Relaxed structures from a DFT study of gaseous IrCp(CO); name: carbonyl(cyclopentadienyl)iridium

They can include metastable forms and fragments. An ion may have rearranged or come apart. Learned potentials proposed many of the starting structures.

The cation of IrCp(CO) (6 C, 5 H, 1 Ir and 1 O atoms, charge +1, doublet), relaxed in ωB97X-D3(BJ):
13
pbc="F F F"
Ir -1.029 -0.176 -0.547
C 1.084 -0.287 -0.343
C 0.586 -1.316 0.512
C -0.265 -0.691 1.479
C -0.197 0.731 1.328
C 0.592 0.997 0.168
H 1.764 -0.42 -1.185
H 0.761 -2.386 0.401
H -0.843 -1.216 2.242
H -0.716 1.472 1.937
H 0.845 1.981 -0.229
C -1.257 0.457 -2.352
O -1.325 0.853 -3.41

The anion of IrCp(CO) (6 C, 5 H, 1 Ir and 1 O atoms, charge -1, doublet), relaxed in ωB97X-D3(BJ):
13
pbc="F F F"
Ir -0.914 -0.05 -0.761
C 1.265 -0.269 -0.203
C 0.585 -1.309 0.503
C -0.341 -0.678 1.393
C -0.188 0.742 1.306
C 0.787 0.998 0.291
H 2.045 -0.407 -0.952
H 0.738 -2.381 0.383
H -1.032 -1.198 2.058
H -0.722 1.488 1.895
H 1.146 1.979 -0.019
C -1.496 0.395 -2.406
O -1.874 0.691 -3.488
